Relaxed structures: R-3m Bi(0001) on Pbam Ru5Si3(110)

5 cells of Bi(0001) on 2 of Ru5Si3(110), with [10-10] along [001]; the film is strained by +2.5% and −2.0% in the plane and +0.0% along its normal. The learned potential PET-MAD placed the film on the substrate, for up to three pairs of terminations. DFT then relaxed up to 6 Å on each side of the interface, with the rest of the substrate held and the rest of the film rigid, and the same atoms of each slab alone.

The interface (Bi30Ru60Si36), relaxed in r2SCAN+rVV10:
126
Lattice="-8.0324 0 0 -4.0162 -11.0867 0 0 0 38.4" pbc="T T F"
Si -10.043 -10.145 6.862
Si -6.026 -10.145 6.862
Ru -10.043 -7.701 7.088
Ru -6.026 -7.701 7.088
Ru -8.031 -0.853 7.304
Ru -4.014 -0.853 7.304
Si -6.022 -2.203 7.874
Si -2.006 -2.203 7.874
Ru -8.036 -9.318 8.021
Ru -4.02 -9.318 8.021
Si -6.023 -5.251 8.025
Si -2.007 -5.251 8.025
Ru -8.031 -3.718 7.967
Ru -4.014 -3.718 7.967
Ru -8.03 -6.604 8.353
Ru -4.014 -6.604 8.353
Ru -6.025 -0.026 8.992
Ru -2.009 -0.026 8.992
Si -10.04 -8.487 9.254
Si -6.024 -8.487 9.254
Ru -8.032 -1.727 9.835
Ru -4.016 -1.727 9.835
Ru -6.025 -3.528 9.926
Ru -2.009 -3.528 9.926
Si -8.033 -4.928 10.15
Si -4.017 -4.928 10.15
Si -8.032 -10.479 10.23
Si -4.016 -10.479 10.23
Ru -10.041 -6.23 10.436
Ru -6.025 -6.23 10.436
Ru -8.033 -8.108 10.502
Ru -4.017 -8.108 10.502
Si -6.024 -1.449 11.263
Si -2.008 -1.449 11.263
Ru -10.04 -9.923 11.46
Ru -6.024 -9.923 11.46
Ru -8.032 -3.347 11.934
Ru -4.016 -3.347 11.934
Si -10.04 -7.646 12.436
Si -6.024 -7.646 12.436
Ru -8.032 -6.149 12.466
Ru -4.016 -6.149 12.466
Si -6.024 -4.652 12.496
Si -2.008 -4.652 12.496
Ru -8.032 -0.606 12.466
Ru -4.016 -0.606 12.466
Ru -8.032 -8.951 12.998
Ru -4.016 -8.951 12.998
Ru -6.024 -2.374 13.504
Ru -2.008 -2.374 13.504
Si -10.04 -10.838 13.695
Si -6.024 -10.838 13.695
Ru -10.04 -6.032 14.513
Ru -6.024 -6.032 14.513
Ru -8.032 -4.186 14.452
Ru -4.016 -4.186 14.452
Si -8.033 -7.385 14.808
Si -4.016 -7.384 14.807
Si -8.04 -1.839 14.756
Si -4.011 -1.838 14.754
Ru -6.024 -8.768 15.033
Ru -10.04 -8.728 15.002
Ru -8.042 -10.588 15.12
Ru -4.01 -10.589 15.119
Si -6.024 -3.74 15.654
Si -2.009 -3.93 15.905
Ru -6.027 -1.281 16.009
Ru -2.011 -1.272 16.012
Ru -8.416 -5.765 16.634
Ru -3.631 -5.759 16.63
Si -10.042 -10.127 16.941
Si -6.026 -7.3 16.853
Ru -7.991 -3.064 17.013
Ru -4.062 -3.058 17.023
Si -6.024 -10.157 17.087
Ru -3.978 -8.652 17.074
Ru -8.07 -8.647 17.078
Si -10.045 -7.239 17.455
Ru -6.022 -5.138 17.548
Ru -7.986 -0.362 17.717
Ru -4.067 -0.349 17.726
Si -2.011 -1.935 18.24
Si -6.022 -1.999 18.277
Ru -2.014 -4.336 18.626
Ru -6.022 -8.334 18.986
Ru -4.008 -6.692 19.045
Si -7.645 -4.411 19.043
Ru -8.065 -6.699 19.055
Si -4.413 -4.394 19.058
Ru -10.042 -8.733 19.264
Si -4.095 -9.76 19.396
Si -7.948 -9.735 19.414
Ru -8.096 -2.261 19.712
Ru -3.942 -2.237 19.738
Ru -2.01 -0.005 19.672
Ru -6.034 -0.354 19.941
Bi -10.069 -6.394 20.849
Bi -6.046 -6.357 20.972
Bi -2.01 -3.314 21.362
Bi -5.993 -2.811 21.534
Bi -0.286 -0.487 21.831
Bi -3.661 -0.412 21.874
Bi -9.986 -9.334 22.077
Bi -5.129 -8.428 23.163
Bi -7.975 -7.272 23.486
Bi -3.944 -5.703 23.635
Bi -6.399 -9.881 25.85
Bi -10.386 -7.628 25.803
Bi -6.334 -5.465 25.801
Bi -2.382 -3.259 25.837
Bi -6.392 -1.016 25.83
Bi -9.042 -9.891 27.45
Bi -5.026 -7.674 27.45
Bi -9.042 -5.457 27.45
Bi -5.026 -3.239 27.45
Bi -1.01 -1.022 27.45
Bi -3.599 -9.877 29.993
Bi -7.615 -7.659 29.993
Bi -3.599 -5.442 29.993
Bi -7.615 -3.224 29.993
Bi -3.599 -1.007 29.993
Bi -6.239 -9.879 31.586
Bi -10.256 -7.661 31.586
Bi -6.239 -5.444 31.586
Bi -2.223 -3.227 31.586
Bi -6.239 -1.009 31.586

The strained slab of R-3m Bi(0001) alone (Bi30), relaxed in r2SCAN+rVV10:
30
Lattice="-8.0324 0 0 -4.0162 -11.0867 0 0 0 23.04" pbc="T T F"
Bi -9.149 -9.918 6.613
Bi -5.133 -7.7 6.613
Bi -9.149 -5.484 6.613
Bi -5.133 -3.265 6.613
Bi -1.116 -1.048 6.613
Bi -3.775 -9.916 8.227
Bi -7.791 -7.699 8.227
Bi -3.775 -5.481 8.227
Bi -7.792 -3.264 8.227
Bi -3.775 -1.047 8.227
Bi -6.382 -9.912 10.704
Bi -10.398 -7.694 10.704
Bi -6.382 -5.477 10.704
Bi -2.365 -3.26 10.704
Bi -6.382 -1.042 10.704
Bi -9.035 -9.912 12.303
Bi -5.019 -7.694 12.303
Bi -9.035 -5.477 12.303
Bi -5.019 -3.26 12.303
Bi -1.002 -1.042 12.303
Bi -3.592 -9.897 14.846
Bi -7.608 -7.679 14.846
Bi -3.592 -5.462 14.846
Bi -7.608 -3.245 14.846
Bi -3.592 -1.028 14.846
Bi -6.232 -9.899 16.439
Bi -10.248 -7.682 16.439
Bi -6.232 -5.464 16.439
Bi -2.216 -3.247 16.439
Bi -6.232 -1.03 16.439

The interface (Bi30Ru60Si36), relaxed in r2SCAN+rVV10:
126
Lattice="-8.0324 0 0 -4.0162 -11.0867 0 0 0 38.4" pbc="T T F"
Ru -6.024 -0.127 6.753
Ru -2.008 -0.127 6.753
Si -10.043 -8.782 6.992
Si -6.027 -8.782 6.992
Ru -8.03 -1.788 7.488
Ru -4.014 -1.788 7.488
Si -8.033 -5.01 7.716
Si -4.017 -5.01 7.716
Ru -6.025 -3.581 7.654
Ru -2.009 -3.581 7.654
Si -8.03 -10.501 7.908
Si -4.014 -10.501 7.908
Ru -10.042 -6.351 8.03
Ru -6.026 -6.351 8.03
Ru -8.034 -8.124 8.089
Ru -4.018 -8.124 8.089
Si -6.024 -1.449 8.869
Si -2.008 -1.449 8.869
Ru -10.04 -9.928 9.18
Ru -6.024 -9.928 9.18
Ru -8.033 -3.396 9.521
Ru -4.017 -3.396 9.521
Ru -8.035 -6.167 10.03
Ru -4.019 -6.167 10.03
Si -6.027 -4.683 10.022
Si -2.011 -4.683 10.022
Si -10.042 -7.616 10.115
Si -6.026 -7.616 10.115
Ru -8.033 -0.647 10.061
Ru -4.017 -0.647 10.061
Ru -8.034 -8.941 10.605
Ru -4.018 -8.941 10.605
Ru -6.025 -2.41 11.093
Ru -2.009 -2.41 11.093
Si -10.04 -10.96 11.394
Si -6.024 -10.96 11.394
Ru -8.032 -4.186 12.031
Ru -4.016 -4.186 12.031
Ru -10.04 -6.032 12.092
Ru -6.024 -6.032 12.092
Si -8.032 -7.384 12.351
Si -4.016 -7.384 12.351
Si -8.032 -1.84 12.351
Si -4.016 -1.84 12.351
Ru -10.04 -8.735 12.611
Ru -6.024 -8.735 12.611
Ru -8.032 -10.581 12.672
Ru -4.016 -10.581 12.672
Si -6.024 -3.93 13.429
Si -2.008 -3.93 13.429
Ru -6.024 -1.306 13.62
Ru -2.008 -1.306 13.62
Ru -8.032 -5.816 14.126
Ru -4.016 -5.816 14.126
Si -10.039 -10.1 14.625
Si -6.02 -10.126 14.616
Si -10.04 -7.127 14.641
Si -6.024 -7.126 14.585
Ru -8.018 -8.617 14.655
Ru -4.032 -8.623 14.66
Ru -8.015 -3.055 14.678
Ru -4.034 -3.063 14.662
Ru -8.008 -0.337 15.178
Ru -4.029 -0.345 15.165
Ru -6.028 -4.857 15.72
Ru -2.003 -4.818 15.686
Si -6.017 -2.32 15.919
Si -2.006 -2.285 15.877
Ru -8.083 -6.62 16.65
Ru -3.955 -6.644 16.617
Ru -10.043 -8.495 16.687
Ru -6.026 -8.418 16.707
Si -8.025 -9.817 16.893
Si -4.012 -4.292 16.927
Si -4.016 -9.812 16.957
Si -8.027 -4.273 16.952
Ru -6.024 -0.137 17.117
Ru -1.994 -0.058 17.062
Ru -3.954 -1.952 17.306
Ru -8.082 -1.935 17.319
Si -6.017 -6.4 17.967
Si -10.029 -6.372 18.075
Ru -6.018 -3.637 18.224
Ru -1.995 -3.805 18.269
Ru -8.127 -8.238 18.757
Ru -3.948 -8.198 18.78
Si -6.048 -9.526 18.927
Si -10.023 -9.649 18.972
Si -1.98 -1.5 19.013
Ru -7.985 -11.054 19.106
Ru -4.14 -5.426 19.09
Si -6.027 -1.458 19.103
Ru -4.041 -11.02 19.217
Ru -7.87 -5.461 19.188
Ru -8.056 -2.726 19.925
Ru -3.953 -2.644 19.946
Bi -2.098 -4.963 20.832
Bi -5.942 -4.271 21.045
Bi -7.806 -7.393 21.225
Bi -4.037 -8.861 21.383
Bi -4.346 -0.423 21.749
Bi -7.568 -0.902 21.911
Bi -2.184 -2.426 22.453
Bi -6.376 -9.107 23.344
Bi -9.997 -7.673 23.369
Bi -4.906 -6.306 23.494
Bi -7.825 -6.483 25.837
Bi -7.866 -10.931 25.897
Bi -3.86 -8.714 25.89
Bi -3.857 -4.282 25.86
Bi -7.86 -2.045 25.872
Bi -10.512 -10.919 27.491
Bi -6.495 -8.702 27.491
Bi -2.479 -6.485 27.491
Bi -6.495 -4.267 27.491
Bi -2.479 -2.05 27.491
Bi -5.069 -10.904 30.033
Bi -9.085 -8.687 30.033
Bi -5.069 -6.47 30.033
Bi -9.085 -4.252 30.033
Bi -5.069 -2.035 30.033
Bi -7.709 -10.907 31.627
Bi -3.693 -8.689 31.627
Bi -7.709 -6.472 31.627
Bi -3.693 -4.255 31.627
Bi -7.709 -2.037 31.627

The interface (Bi30Ru60Si36), relaxed in r2SCAN+rVV10:
126
Lattice="-8.0324 0 0 -4.0162 -11.0867 0 0 0 38.4" pbc="T T F"
Ru -8.024 -1.534 7.113
Ru -4.008 -1.534 7.113
Ru -6.023 -3.742 7.212
Ru -2.007 -3.742 7.212
Si -8.032 -5.069 7.298
Si -4.016 -5.069 7.298
Si -8.032 -10.314 7.408
Si -4.016 -10.314 7.408
Ru -8.034 -7.929 7.678
Ru -4.018 -7.929 7.678
Ru -10.042 -6.513 7.68
Ru -6.026 -6.513 7.68
Si -6.018 -1.631 8.42
Si -2.002 -1.631 8.42
Ru -10.039 -10.167 8.467
Ru -6.023 -10.167 8.467
Ru -8.032 -3.363 9.069
Ru -4.016 -3.363 9.069
Si -6.026 -4.68 9.553
Si -2.01 -4.68 9.553
Si -10.04 -7.763 9.707
Si -6.023 -7.763 9.707
Ru -8.034 -6.152 9.655
Ru -4.018 -6.152 9.655
Ru -8.03 -0.684 9.705
Ru -4.014 -0.684 9.705
Ru -8.032 -8.989 10.079
Ru -4.016 -8.989 10.079
Ru -6.024 -2.456 10.671
Ru -2.008 -2.456 10.671
Si -10.038 -10.866 10.817
Si -6.022 -10.866 10.817
Ru -10.041 -6.015 11.632
Ru -6.024 -6.015 11.632
Ru -8.033 -4.18 11.583
Ru -4.017 -4.18 11.583
Si -8.033 -7.404 11.898
Si -4.017 -7.404 11.898
Si -8.032 -1.839 11.925
Si -4.016 -1.839 11.925
Ru -10.04 -8.735 12.143
Ru -6.024 -8.735 12.143
Ru -8.032 -10.581 12.204
Ru -4.016 -10.581 12.204
Si -6.024 -3.93 12.961
Si -2.008 -3.93 12.961
Ru -6.024 -1.306 13.152
Ru -2.008 -1.306 13.152
Ru -8.032 -5.816 13.658
Ru -4.016 -5.816 13.658
Si -10.04 -10.115 14.16
Si -6.024 -10.115 14.16
Ru -8.032 -8.618 14.19
Ru -4.016 -8.618 14.19
Si -10.04 -7.121 14.22
Si -6.024 -7.121 14.22
Ru -8.032 -3.075 14.19
Ru -4.016 -3.075 14.19
Ru -8.029 -0.328 14.735
Ru -4.014 -0.334 14.73
Ru -2.008 -4.851 15.196
Ru -6.019 -4.842 15.191
Si -6.021 -2.22 15.398
Si -2.01 -2.247 15.387
Ru -10.023 -8.477 16.247
Ru -6.03 -8.515 16.242
Ru -4.023 -6.669 16.191
Ru -8.019 -6.638 16.185
Si -8.027 -4.296 16.443
Si -4.013 -4.305 16.436
Si -8.021 -9.842 16.507
Si -4.016 -9.787 16.499
Ru -6.021 -0.077 16.683
Ru -2.007 -0.14 16.698
Ru -8.007 -1.949 16.853
Ru -4.035 -1.941 16.864
Si -10.038 -6.517 17.636
Si -6.016 -6.552 17.656
Ru -6.013 -3.718 17.697
Ru -1.998 -3.667 17.657
Ru -8.013 -8.247 18.316
Ru -4.038 -8.219 18.381
Si -5.985 -9.566 18.588
Si -10.075 -9.486 18.579
Si -6.039 -1.542 18.566
Ru -4.008 -11.052 18.699
Ru -8.017 -5.505 18.703
Ru -4.013 -5.486 18.662
Si -1.993 -1.495 18.687
Ru -8.045 -11.064 18.788
Ru -8.07 -2.837 19.528
Ru -3.984 -2.845 19.509
Si -1.994 -4.696 19.681
Si -6.033 -4.6 19.803
Ru -10.01 -7.068 20.032
Ru -6.035 -6.99 20.062
Bi -7.961 -8.951 20.897
Bi -11.582 -11.081 21.322
Bi -4.319 -0.917 21.443
Bi -3.967 -5.819 21.556
Bi -8.057 -5.899 21.692
Bi -1.866 -2.979 21.771
Bi -6.5 -3 22.027
Bi -10.547 -8.401 22.661
Bi -5.628 -8.102 22.904
Bi -1.851 -0.191 23.274
Bi -8.248 -7.431 25.478
Bi -4.245 -5.22 25.525
Bi -8.258 -2.968 25.505
Bi -4.259 -0.784 25.543
Bi -4.209 -9.656 25.609
Bi -6.893 -9.646 27.143
Bi -2.877 -7.428 27.143
Bi -6.893 -5.211 27.143
Bi -2.877 -2.994 27.143
Bi -6.893 -0.776 27.143
Bi -9.482 -9.631 29.685
Bi -5.466 -7.413 29.685
Bi -9.482 -5.196 29.685
Bi -5.466 -2.979 29.685
Bi -1.45 -0.761 29.685
Bi -4.09 -9.633 31.279
Bi -8.106 -7.416 31.279
Bi -4.09 -5.198 31.279
Bi -8.106 -2.981 31.279
Bi -4.09 -0.764 31.279
